Relaxed structures from a DFT study of WOCl4 adsorbed on bare Ir(111)

They can include metastable forms and reference structures, such as a clean host or a free molecule. Learned potentials proposed many of the starting structures, and made any amorphous part.

A slab (Cl4Ir64OW), relaxed in r2SCAN+rVV10 with the first 32 atoms held:
70
Lattice="10.8437 0 0 -5.4218 9.3909 0 0 0 28" pbc="T T F"
Ir 0 1.565 5
Ir 2.711 1.565 5
Ir 5.422 1.565 5
Ir 8.133 1.565 5
Ir -1.355 3.913 5
Ir 1.355 3.913 5
Ir 4.066 3.913 5
Ir 6.777 3.913 5
Ir -2.711 6.261 5
Ir 0 6.261 5
Ir 2.711 6.261 5
Ir 5.422 6.261 5
Ir -4.066 8.608 5
Ir -1.355 8.608 5
Ir 1.355 8.608 5
Ir 4.066 8.608 5
Ir 1.355 0.783 7.213
Ir 4.066 0.783 7.213
Ir 6.777 0.783 7.213
Ir 9.488 0.783 7.213
Ir 0 3.13 7.213
Ir 2.711 3.13 7.213
Ir 5.422 3.13 7.213
Ir 8.133 3.13 7.213
Ir -1.355 5.478 7.213
Ir 1.355 5.478 7.213
Ir 4.066 5.478 7.213
Ir 6.777 5.478 7.213
Ir -2.711 7.826 7.213
Ir 0 7.826 7.213
Ir 2.711 7.826 7.213
Ir 5.422 7.826 7.213
Ir 5.441 0.005 9.439
Ir -1.345 2.342 9.371
Ir 1.354 2.342 9.384
Ir 4.09 2.337 9.41
Ir 6.783 2.341 9.382
Ir -2.706 4.687 9.393
Ir -0.027 4.675 9.428
Ir 2.707 4.699 9.381
Ir 5.428 4.695 9.383
Ir -4.065 7.042 9.382
Ir -1.347 7.038 9.387
Ir 1.353 7.046 9.398
Ir 4.058 7.064 9.413
Ir -2.702 9.388 9.385
Ir 2.704 9.379 9.424
Ir 5.417 9.38 9.395
Ir 0.04 1.572 11.532
Ir 8.162 1.558 11.536
Ir 6.738 3.964 11.531
Ir -4.039 8.596 11.546
Ir 2.701 1.567 11.561
Ir 5.383 1.61 11.622
Ir -1.376 3.874 11.648
Ir 1.362 3.912 11.568
Ir 4.039 3.934 11.551
Ir -0.016 6.25 11.553
Ir 2.708 6.234 11.552
Ir 5.426 6.249 11.556
Ir -2.711 6.27 11.558
Ir -1.391 8.595 11.557
Ir 4.11 8.585 11.627
Ir 1.338 8.588 11.748
O 5.792 1.769 13.727
W 7.393 1.065 13.847
Cl 8.771 3.245 13.964
Cl 4.196 9.017 13.974
Cl 1.06 8.269 14.116
Cl 7.777 1.234 16.123

A slab (Cl4Ir64OW), relaxed in r2SCAN+rVV10 with the first 32 atoms held:
70
Lattice="10.8437 0 0 -5.4218 9.3909 0 0 0 28" pbc="T T F"
Ir 0 1.565 5
Ir 2.711 1.565 5
Ir 5.422 1.565 5
Ir 8.133 1.565 5
Ir -1.355 3.913 5
Ir 1.355 3.913 5
Ir 4.066 3.913 5
Ir 6.777 3.913 5
Ir -2.711 6.261 5
Ir 0 6.261 5
Ir 2.711 6.261 5
Ir 5.422 6.261 5
Ir -4.066 8.608 5
Ir -1.355 8.608 5
Ir 1.355 8.608 5
Ir 4.066 8.608 5
Ir 1.355 0.783 7.213
Ir 4.066 0.783 7.213
Ir 6.777 0.783 7.213
Ir 9.488 0.783 7.213
Ir 0 3.13 7.213
Ir 2.711 3.13 7.213
Ir 5.422 3.13 7.213
Ir 8.133 3.13 7.213
Ir -1.355 5.478 7.213
Ir 1.355 5.478 7.213
Ir 4.066 5.478 7.213
Ir 6.777 5.478 7.213
Ir -2.711 7.826 7.213
Ir 0 7.826 7.213
Ir 2.711 7.826 7.213
Ir 5.422 7.826 7.213
Ir 0.005 -0.001 9.377
Ir 4.073 2.338 9.39
Ir 6.78 2.338 9.382
Ir -1.344 2.352 9.386
Ir 1.364 2.369 9.418
Ir -2.703 4.693 9.377
Ir 0.009 4.694 9.387
Ir 2.706 4.695 9.405
Ir 5.424 4.691 9.382
Ir -4.049 7.039 9.387
Ir -1.342 7.037 9.409
Ir 1.351 7.036 9.399
Ir 4.061 7.036 9.38
Ir -2.689 9.383 9.412
Ir 2.703 9.378 9.399
Ir 0.01 9.365 9.451
Ir -1.383 3.884 11.544
Ir 2.751 6.252 11.543
Ir 4.104 8.617 11.544
Ir -0.005 1.554 11.555
Ir 2.713 1.573 11.561
Ir 5.431 1.594 11.562
Ir 8.14 1.579 11.552
Ir 1.357 3.915 11.641
Ir 4.093 3.906 11.557
Ir 6.77 3.907 11.554
Ir -2.745 6.244 11.551
Ir 5.429 6.256 11.554
Ir -4.088 8.608 11.554
Ir -1.384 8.63 11.636
Ir 1.395 8.605 11.609
Ir -0.012 6.237 11.68
Cl 1.752 8.162 13.901
Cl 1.196 4.367 14.031
W -0.397 6.29 14.09
Cl -1.475 8.434 14.104
O -1.796 5.361 14.302
Cl 0.395 6.475 16.253

A slab (Cl4Ir64OW), relaxed in r2SCAN+rVV10 with the first 32 atoms held:
70
Lattice="10.8437 0 0 -5.4218 9.3909 0 0 0 28" pbc="T T F"
Ir 0 1.565 5
Ir 2.711 1.565 5
Ir 5.422 1.565 5
Ir 8.133 1.565 5
Ir -1.355 3.913 5
Ir 1.355 3.913 5
Ir 4.066 3.913 5
Ir 6.777 3.913 5
Ir -2.711 6.261 5
Ir 0 6.261 5
Ir 2.711 6.261 5
Ir 5.422 6.261 5
Ir -4.066 8.608 5
Ir -1.355 8.608 5
Ir 1.355 8.608 5
Ir 4.066 8.608 5
Ir 1.355 0.783 7.213
Ir 4.066 0.783 7.213
Ir 6.777 0.783 7.213
Ir 9.488 0.783 7.213
Ir 0 3.13 7.213
Ir 2.711 3.13 7.213
Ir 5.422 3.13 7.213
Ir 8.133 3.13 7.213
Ir -1.355 5.478 7.213
Ir 1.355 5.478 7.213
Ir 4.066 5.478 7.213
Ir 6.777 5.478 7.213
Ir -2.711 7.826 7.213
Ir 0 7.826 7.213
Ir 2.711 7.826 7.213
Ir 5.422 7.826 7.213
Ir 5.425 0.002 9.424
Ir -1.35 2.345 9.368
Ir 1.368 2.34 9.38
Ir 4.08 2.336 9.391
Ir 6.766 2.328 9.408
Ir -2.702 4.7 9.381
Ir 0.005 4.713 9.399
Ir 2.713 4.697 9.38
Ir 5.428 4.71 9.411
Ir -4.058 7.039 9.381
Ir -1.346 7.048 9.398
Ir 1.348 7.047 9.427
Ir 4.071 7.04 9.38
Ir -5.412 9.384 9.383
Ir -2.714 9.376 9.409
Ir 2.724 9.371 9.426
Ir 0 1.604 11.549
Ir 2.676 1.581 11.547
Ir -1.361 3.896 11.547
Ir 6.796 3.906 11.55
Ir -2.705 6.23 11.544
Ir 2.725 6.216 11.549
Ir 8.17 1.593 11.55
Ir 1.371 3.895 11.557
Ir 4.061 3.922 11.55
Ir 0.008 6.216 11.629
Ir 5.432 6.207 11.582
Ir -4.036 8.627 11.575
Ir 1.444 8.594 11.62
Ir 4.07 8.631 11.572
Ir 5.433 1.6 11.688
Ir -1.413 8.602 11.665
Cl 5.424 7.836 13.487
O 1.433 8.674 13.7
W -0.334 8.843 13.794
Cl -0.286 6.375 14.038
Cl 5.216 1.793 14.12
Cl -1.756 8.746 15.585

A slab (Cl4Ir64OW), relaxed in rev-vdW-DF2 with the first 32 atoms held:
70
Lattice="10.9141 0 0 -5.4571 9.4519 0 0 0 28.182" pbc="T T F"
Ir 0 1.575 5.033
Ir 2.729 1.575 5.033
Ir 5.457 1.575 5.033
Ir 8.186 1.575 5.033
Ir -1.364 3.938 5.033
Ir 1.364 3.938 5.033
Ir 4.092 3.938 5.033
Ir 6.821 3.938 5.033
Ir -2.729 6.302 5.033
Ir 0 6.302 5.033
Ir 2.729 6.302 5.033
Ir 5.457 6.302 5.033
Ir -4.092 8.664 5.033
Ir -1.364 8.664 5.033
Ir 1.364 8.664 5.033
Ir 4.092 8.664 5.033
Ir 1.364 0.788 7.26
Ir 4.092 0.788 7.26
Ir 6.821 0.788 7.26
Ir 9.55 0.788 7.26
Ir 0 3.15 7.26
Ir 2.729 3.15 7.26
Ir 5.457 3.15 7.26
Ir 8.186 3.15 7.26
Ir -1.364 5.514 7.26
Ir 1.364 5.514 7.26
Ir 4.092 5.514 7.26
Ir 6.821 5.514 7.26
Ir -2.729 7.877 7.26
Ir 0 7.877 7.26
Ir 2.729 7.877 7.26
Ir 5.457 7.877 7.26
Ir 5.457 0.005 9.442
Ir 8.191 0.002 9.44
Ir 6.822 2.362 9.447
Ir 0.004 4.717 9.449
Ir -4.087 7.083 9.43
Ir -1.358 7.087 9.442
Ir 1.37 7.084 9.442
Ir 4.093 7.082 9.441
Ir 0.006 0.017 9.464
Ir 2.731 0.013 9.456
Ir -1.349 2.368 9.494
Ir 1.375 2.358 9.491
Ir 4.081 2.365 9.501
Ir -2.707 4.709 9.466
Ir 2.733 4.711 9.456
Ir 5.447 4.712 9.467
Ir 5.494 1.554 11.632
Ir 8.159 1.553 11.632
Ir 6.824 3.934 11.634
Ir -2.74 6.316 11.625
Ir 0.014 6.326 11.616
Ir 2.718 6.326 11.625
Ir 5.47 6.314 11.621
Ir -4.093 8.613 11.613
Ir -1.346 8.64 11.621
Ir 4.082 8.64 11.624
Ir 1.369 8.665 11.633
Ir -0.033 1.507 11.69
Ir -1.383 3.968 11.7
Ir 1.369 3.982 11.676
Ir 4.115 3.969 11.694
Ir 2.758 1.538 11.789
O 0.094 1.465 13.779
W 1.267 2.802 13.903
Cl 3.657 4.177 14.031
Cl -0.876 4.184 14.054
Cl 2.968 1.107 14.169
Cl 1.364 3.433 16.117

A slab (Cl4Ir64OW), relaxed in vdW-DF2 with the first 32 atoms held:
70
Lattice="11.2731 0 0 -5.6365 9.7628 0 0 0 29.1088" pbc="T T F"
Ir 0 1.627 5.198
Ir 2.818 1.627 5.198
Ir 5.637 1.627 5.198
Ir 8.455 1.627 5.198
Ir -1.409 4.068 5.198
Ir 1.409 4.068 5.198
Ir 4.227 4.068 5.198
Ir 7.045 4.068 5.198
Ir -2.818 6.509 5.198
Ir 0 6.509 5.198
Ir 2.818 6.509 5.198
Ir 5.637 6.509 5.198
Ir -4.227 8.949 5.198
Ir -1.409 8.949 5.198
Ir 1.409 8.949 5.198
Ir 4.227 8.949 5.198
Ir 1.409 0.814 7.499
Ir 4.227 0.814 7.499
Ir 7.045 0.814 7.499
Ir 9.864 0.814 7.499
Ir 0 3.254 7.499
Ir 2.818 3.254 7.499
Ir 5.637 3.254 7.499
Ir 8.455 3.254 7.499
Ir -1.409 5.695 7.499
Ir 1.409 5.695 7.499
Ir 4.227 5.695 7.499
Ir 7.045 5.695 7.499
Ir -2.818 8.136 7.499
Ir 0 8.136 7.499
Ir 2.818 8.136 7.499
Ir 5.637 8.136 7.499
Ir 5.63 0.004 9.738
Ir 8.457 0.002 9.738
Ir 7.047 2.44 9.739
Ir 5.628 4.878 9.749
Ir -1.407 7.32 9.74
Ir 1.424 7.308 9.744
Ir 0.002 0.025 9.781
Ir 2.814 0.031 9.779
Ir 1.408 2.45 9.805
Ir -1.39 2.45 9.798
Ir 4.211 2.469 9.808
Ir -2.794 4.869 9.764
Ir 0.006 4.869 9.763
Ir 2.804 4.862 9.77
Ir 4.226 7.311 9.757
Ir 7.015 7.308 9.774
Ir 5.675 1.605 12.002
Ir 8.415 1.595 12.004
Ir 7.075 4.027 11.982
Ir 4.256 4.068 12.031
Ir -2.814 6.542 11.998
Ir -0.002 6.547 11.998
Ir 2.747 6.554 11.997
Ir -4.221 8.913 11.999
Ir -1.397 8.931 12.001
Ir 4.202 8.945 12.003
Ir 1.404 8.954 12.009
Ir -0.04 1.54 12.064
Ir 2.883 1.573 12.098
Ir -1.462 4.106 12.074
Ir 5.676 6.522 12.052
Ir 1.421 4.134 12.266
O 0.01 1.69 14.215
Cl 4.8 5.418 14.167
W 0.914 3.24 14.46
Cl 2.973 1.883 14.688
Cl -1.266 4.38 14.7
Cl 1.636 4.465 16.313

A slab (Cl4Ir64OW), relaxed in rev-vdW-DF2 with the first 32 atoms held:
70
Lattice="10.9141 0 0 -5.4571 9.4519 0 0 0 28.182" pbc="T T F"
Ir 0 1.575 5.033
Ir 2.729 1.575 5.033
Ir 5.457 1.575 5.033
Ir 8.186 1.575 5.033
Ir -1.364 3.938 5.033
Ir 1.364 3.938 5.033
Ir 4.092 3.938 5.033
Ir 6.821 3.938 5.033
Ir -2.729 6.302 5.033
Ir 0 6.302 5.033
Ir 2.729 6.302 5.033
Ir 5.457 6.302 5.033
Ir -4.092 8.664 5.033
Ir -1.364 8.664 5.033
Ir 1.364 8.664 5.033
Ir 4.092 8.664 5.033
Ir 1.364 0.788 7.26
Ir 4.092 0.788 7.26
Ir 6.821 0.788 7.26
Ir 9.55 0.788 7.26
Ir 0 3.15 7.26
Ir 2.729 3.15 7.26
Ir 5.457 3.15 7.26
Ir 8.186 3.15 7.26
Ir -1.364 5.514 7.26
Ir 1.364 5.514 7.26
Ir 4.092 5.514 7.26
Ir 6.821 5.514 7.26
Ir -2.729 7.877 7.26
Ir 0 7.877 7.26
Ir 2.729 7.877 7.26
Ir 5.457 7.877 7.26
Ir -1.36 2.361 9.429
Ir 1.375 2.357 9.441
Ir -2.722 4.73 9.441
Ir 2.73 4.727 9.441
Ir -4.087 7.086 9.444
Ir 4.097 7.087 9.443
Ir -5.449 9.446 9.445
Ir 5.459 0.004 9.485
Ir 6.809 2.344 9.469
Ir 4.106 2.352 9.453
Ir 0.003 4.745 9.461
Ir 5.462 4.74 9.47
Ir -1.355 7.095 9.459
Ir 1.356 7.095 9.489
Ir -2.733 9.439 9.468
Ir 2.739 9.433 9.486
Ir -0.001 1.616 11.625
Ir 2.693 1.593 11.624
Ir 8.223 1.605 11.625
Ir -1.371 3.923 11.623
Ir 1.379 3.922 11.633
Ir 4.086 3.947 11.625
Ir 6.839 3.933 11.625
Ir -2.724 6.272 11.619
Ir 2.743 6.257 11.625
Ir -4.06 8.685 11.649
Ir 4.096 8.689 11.645
Ir 5.467 6.247 11.655
Ir 0.006 6.26 11.701
Ir -1.421 8.659 11.728
Ir 1.453 8.65 11.696
Ir 5.466 1.608 11.768
Cl 5.46 7.89 13.572
O 1.454 8.75 13.791
W -0.324 8.942 13.875
Cl -0.293 6.454 14.114
Cl 5.257 1.835 14.214
Cl -1.757 8.832 15.667

A slab (Cl4Ir64OW), relaxed in vdW-DF2 with the first 32 atoms held:
70
Lattice="11.2731 0 0 -5.6365 9.7628 0 0 0 29.1088" pbc="T T F"
Ir 0 1.627 5.198
Ir 2.818 1.627 5.198
Ir 5.637 1.627 5.198
Ir 8.455 1.627 5.198
Ir -1.409 4.068 5.198
Ir 1.409 4.068 5.198
Ir 4.227 4.068 5.198
Ir 7.045 4.068 5.198
Ir -2.818 6.509 5.198
Ir 0 6.509 5.198
Ir 2.818 6.509 5.198
Ir 5.637 6.509 5.198
Ir -4.227 8.949 5.198
Ir -1.409 8.949 5.198
Ir 1.409 8.949 5.198
Ir 4.227 8.949 5.198
Ir 1.409 0.814 7.499
Ir 4.227 0.814 7.499
Ir 7.045 0.814 7.499
Ir 9.864 0.814 7.499
Ir 0 3.254 7.499
Ir 2.818 3.254 7.499
Ir 5.637 3.254 7.499
Ir 8.455 3.254 7.499
Ir -1.409 5.695 7.499
Ir 1.409 5.695 7.499
Ir 4.227 5.695 7.499
Ir 7.045 5.695 7.499
Ir -2.818 8.136 7.499
Ir 0 8.136 7.499
Ir 2.818 8.136 7.499
Ir 5.637 8.136 7.499
Ir 1.418 2.431 9.741
Ir 9.863 2.437 9.73
Ir -2.81 4.892 9.743
Ir 2.816 4.884 9.741
Ir -4.221 7.322 9.749
Ir 4.228 7.321 9.75
Ir 4.238 2.426 9.753
Ir 7.026 2.419 9.775
Ir 0 4.904 9.764
Ir 5.64 4.908 9.782
Ir -1.403 7.338 9.771
Ir 1.388 7.329 9.798
Ir -2.822 9.735 9.793
Ir 2.826 9.731 9.813
Ir -5.63 9.756 9.754
Ir -0.003 9.757 9.792
Ir 2.788 1.641 11.999
Ir -0.003 1.673 12
Ir 8.485 1.661 12.004
Ir -1.422 4.045 11.996
Ir 1.426 4.046 12.005
Ir 4.206 4.08 12
Ir 7.074 4.062 12.005
Ir 5.642 6.438 12.034
Ir -2.822 6.481 11.995
Ir 2.826 6.457 12.001
Ir -4.192 8.979 12.031
Ir 4.217 8.982 12.028
Ir 5.639 1.699 12.074
Ir 0.009 6.438 12.078
Ir 1.494 8.943 12.071
Ir -1.47 8.954 12.278
Cl 5.613 8.169 14.08
O 1.337 8.947 14.226
W -0.458 8.952 14.471
Cl 5.291 1.642 14.704
Cl -0.341 6.487 14.69
Cl -1.904 8.93 16.309
